Relaxed structures: Fm-3m SrSe(100) on P4/nmm LaOF(100)

6 cells of SrSe(100) on 5 of LaOF(100), with [01-3] along [02-1]; the film is strained by +2.7% and −2.2% in the plane and +0.2% along its normal. The learned potential PET-MAD placed the film on the substrate, for up to three pairs of terminations. DFT then relaxed up to 6 Å on each side of the interface, with the rest of the substrate held and the rest of the film rigid, and the same atoms of each slab alone.

The interface (45 F, 45 La, 45 O, 36 Se and 36 Sr atoms), relaxed in r2SCAN+rVV10:
207
Lattice="-8.1174 5.7971 0 -4.0587 -11.5943 0 0 0 48" pbc="T T F"
O -4.055 -11.472 6.63
O -8.114 -5.675 6.63
O -4.055 -5.675 6.63
O -8.114 0.122 6.63
O -4.055 0.122 6.63
F -4.052 -8.705 6.702
La -10.148 -4.501 6.719
La -6.089 -4.501 6.719
La -2.03 -4.501 6.719
F -8.111 -2.908 6.702
F -4.052 -2.908 6.702
La -6.089 1.296 6.719
La -2.03 1.296 6.719
F -8.111 2.889 6.702
F -4.052 2.889 6.702
F -6.088 -8.681 8.65
La -8.118 -7.022 8.559
La -4.059 -7.022 8.559
O -10.148 -5.744 8.628
O -6.09 -5.744 8.628
O -2.031 -5.744 8.628
F -10.146 -2.884 8.65
F -6.088 -2.884 8.65
F -2.029 -2.884 8.65
La -8.118 -1.225 8.559
La -4.059 -1.225 8.559
O -6.09 0.053 8.628
O -2.031 0.053 8.628
F -6.088 2.913 8.65
La -8.118 4.572 8.559
F -4.058 -8.695 10.682
O -8.118 -5.806 10.676
O -4.059 -5.806 10.676
La -10.148 -4.549 10.715
La -6.09 -4.549 10.715
La -2.031 -4.549 10.715
F -8.117 -2.898 10.682
F -4.058 -2.898 10.682
O -8.118 -0.009 10.676
O -4.059 -0.009 10.676
La -6.09 1.248 10.715
La -2.031 1.248 10.715
F -8.117 2.899 10.682
F -4.058 2.899 10.682
O -8.118 5.788 10.676
F -6.088 -8.696 12.718
La -8.117 -7.052 12.718
La -4.059 -7.052 12.718
O -10.147 -5.797 12.718
O -6.088 -5.797 12.718
O -2.029 -5.797 12.718
F -10.147 -2.899 12.718
F -6.088 -2.899 12.718
F -2.029 -2.899 12.718
La -8.117 -1.255 12.718
La -4.059 -1.255 12.718
O -6.088 0 12.718
O -2.029 0 12.718
F -6.088 2.899 12.718
La -8.117 4.543 12.718
F -4.059 -8.696 14.747
O -8.117 -5.797 14.747
O -4.059 -5.797 14.747
La -10.147 -4.543 14.747
La -6.088 -4.543 14.747
La -2.029 -4.543 14.747
F -8.117 -2.899 14.747
F -4.059 -2.899 14.747
O -8.117 0 14.747
O -4.059 0 14.747
O 0 0 14.747
La -6.088 1.255 14.747
La -2.029 1.254 14.747
F -8.117 2.899 14.747
F -4.059 2.899 14.747
F -6.088 -8.696 16.777
La -8.117 -7.052 16.777
La -4.059 -7.052 16.777
O -10.147 -5.797 16.777
O -6.088 -5.797 16.777
O -2.029 -5.797 16.777
F -10.147 -2.899 16.777
F -6.088 -2.899 16.777
F -2.029 -2.899 16.777
La -8.117 -1.255 16.777
La -4.059 -1.255 16.777
O -6.088 0 16.777
O -2.029 0 16.777
F -6.088 2.899 16.777
La -8.117 4.543 16.777
F -4.04 -8.707 18.747
O -4.059 -11.589 18.836
O -8.118 -5.798 18.832
O -4.084 -5.809 18.829
La -6.091 -4.56 18.817
La -10.157 -4.543 18.801
La -2.026 -4.538 18.788
F -8.085 -2.91 18.82
O -8.111 0.003 18.781
O -4.035 -0.011 18.806
La -6.073 1.277 18.754
La -2.034 1.267 18.816
F -8.151 2.905 18.798
F -8.094 -8.664 18.858
F -4.098 -2.907 18.852
O -10.095 -0.018 20.744
O -6.066 0.016 20.713
F -6.154 2.962 20.732
F -5.925 -8.746 20.82
F -10.194 -2.918 20.781
La -8.124 -1.229 20.831
La -4.049 -7.047 20.883
O -6.117 -5.761 20.908
O -10.138 -5.737 20.912
F -2.033 -2.921 20.893
La -4.104 -1.258 20.891
O -2.075 -0.037 20.878
La -8.111 4.583 20.915
La -8.115 -6.915 20.961
F -6.097 -2.892 21.058
F -4.006 2.769 22.383
O -3.946 -5.619 22.619
O -7.998 0.156 22.632
La -6.093 1.371 22.604
La -1.894 -4.591 22.741
O -4.266 0.038 22.841
La -2.197 1.121 22.83
O -4.071 -11.564 22.949
La -5.843 -4.511 22.92
La -10.303 -4.351 22.856
F -8.024 3.021 22.889
O -8.099 -5.24 23.131
F -3.795 -2.98 23.32
F -9.775 -2.008 23.275
F -4.613 -8.77 23.378
Sr -7.789 4.405 25.107
Se -6.643 -2.477 25.605
Sr -9.62 -1.45 25.628
Se -4.684 3.234 25.559
Sr -7.827 -5.441 25.749
Se -8.741 1.488 25.725
Se -4.699 -6 25.765
Sr -3.593 -3.14 25.839
Se -2.458 -0.251 25.77
Sr -5.415 -8.901 25.854
Se -10.674 -4.356 25.885
Sr -5.501 0.361 25.933
Sr -8.73 -8.18 28.81
Sr -6.683 -2.413 28.842
Se -9.686 -1.397 28.819
Sr -8.675 1.523 28.84
Se -7.641 4.386 28.829
Se -5.613 -9.061 28.883
Sr -4.598 -6.163 28.87
Se -7.678 -5.3 28.868
Sr -10.694 -4.322 28.916
Se -3.597 -3.259 28.888
Sr -2.468 -0.395 28.882
Se -5.615 0.483 28.888
Sr -5.622 -9.122 31.98
Se -8.666 -8.155 31.98
Se -4.607 -6.223 31.98
Sr -7.651 -5.257 31.98
Se -10.695 -4.291 31.98
Sr -3.593 -3.325 31.98
Se -6.637 -2.358 31.98
Sr -9.681 -1.392 31.98
Se -2.578 -0.426 31.98
Sr -5.622 0.54 31.98
Se -8.666 1.506 31.98
Sr -7.651 4.405 31.98
Se -5.622 -9.122 35.112
Sr -8.666 -8.155 35.112
Sr -4.607 -6.223 35.112
Se -7.651 -5.257 35.112
Sr -10.695 -4.291 35.112
Se -3.593 -3.325 35.112
Sr -6.637 -2.358 35.112
Se -9.681 -1.392 35.112
Sr -2.578 -0.426 35.112
Se -5.622 0.54 35.112
Sr -8.666 1.506 35.112
Se -7.651 4.405 35.112
Sr -5.614 -9.12 38.246
Se -8.664 -8.153 38.221
Se -4.606 -6.22 38.221
Sr -7.643 -5.256 38.246
Se -10.694 -4.288 38.221
Sr -3.584 -3.323 38.246
Se -6.635 -2.356 38.221
Sr -9.672 -1.391 38.246
Se -2.576 -0.423 38.221
Sr -5.614 0.541 38.246
Se -8.664 1.509 38.221
Sr -7.643 4.406 38.246
Sr -8.662 -8.154 41.28
Sr -4.604 -6.222 41.28
Sr -10.692 -4.29 41.28
Sr -6.633 -2.357 41.28
Sr -2.574 -0.425 41.28
Sr -8.662 1.508 41.28
Se -5.619 -9.12 41.364
Se -7.648 -5.255 41.364
Se -3.59 -3.323 41.364
Se -9.678 -1.39 41.364
Se -5.619 0.542 41.364
Se -7.648 4.407 41.364

The strained slab of Fm-3m SrSe(100) alone (36 Se and 36 Sr atoms), relaxed in r2SCAN+rVV10:
72
Lattice="-8.1174 5.7971 0 -4.0587 -11.5943 0 0 0 28.8" pbc="T T F"
Se -8.653 -8.152 6.583
Se -4.596 -6.22 6.584
Se -10.683 -4.287 6.584
Se -6.627 -2.354 6.583
Se -2.567 -0.422 6.584
Se -8.656 1.511 6.585
Sr -5.613 -9.118 6.668
Sr -7.638 -5.254 6.668
Sr -3.582 -3.322 6.667
Sr -9.669 -1.389 6.667
Sr -5.609 0.543 6.668
Sr -7.638 4.409 6.668
Se -5.613 -9.119 9.726
Sr -8.652 -8.154 9.7
Sr -4.593 -6.223 9.698
Se -7.642 -5.253 9.725
Sr -10.683 -4.289 9.698
Se -3.583 -3.322 9.725
Sr -6.621 -2.357 9.698
Se -9.672 -1.388 9.724
Sr -2.567 -0.423 9.7
Se -5.613 0.544 9.726
Sr -8.656 1.51 9.698
Se -7.643 4.409 9.725
Sr -5.615 -9.119 12.833
Se -8.659 -8.153 12.833
Se -4.6 -6.221 12.833
Sr -7.644 -5.255 12.833
Se -10.688 -4.288 12.833
Sr -3.585 -3.322 12.833
Se -6.629 -2.356 12.833
Sr -9.673 -1.39 12.833
Se -2.571 -0.424 12.833
Sr -5.615 0.543 12.833
Se -8.659 1.509 12.833
Sr -7.644 4.407 12.833
Se -5.615 -9.119 15.965
Sr -8.659 -8.153 15.965
Sr -4.6 -6.221 15.965
Se -7.644 -5.255 15.965
Sr -10.688 -4.288 15.965
Se -3.585 -3.322 15.965
Sr -6.629 -2.356 15.965
Se -9.673 -1.39 15.965
Sr -2.571 -0.424 15.965
Se -5.615 0.543 15.965
Sr -8.659 1.509 15.965
Se -7.644 4.407 15.965
Sr -5.606 -9.118 19.099
Se -8.657 -8.15 19.074
Se -4.598 -6.218 19.074
Sr -7.636 -5.253 19.099
Se -10.686 -4.286 19.074
Sr -3.577 -3.321 19.099
Se -6.628 -2.353 19.074
Sr -9.665 -1.388 19.099
Se -2.569 -0.421 19.074
Sr -5.606 0.544 19.099
Se -8.657 1.512 19.074
Sr -7.636 4.409 19.099
Sr -8.655 -8.152 22.133
Sr -4.596 -6.22 22.133
Sr -10.684 -4.287 22.133
Sr -6.625 -2.355 22.133
Sr -2.567 -0.422 22.133
Sr -8.655 1.51 22.133
Se -5.612 -9.117 22.217
Se -7.641 -5.253 22.217
Se -3.582 -3.32 22.217
Se -9.67 -1.388 22.217
Se -5.611 0.544 22.217
Se -7.641 4.409 22.217
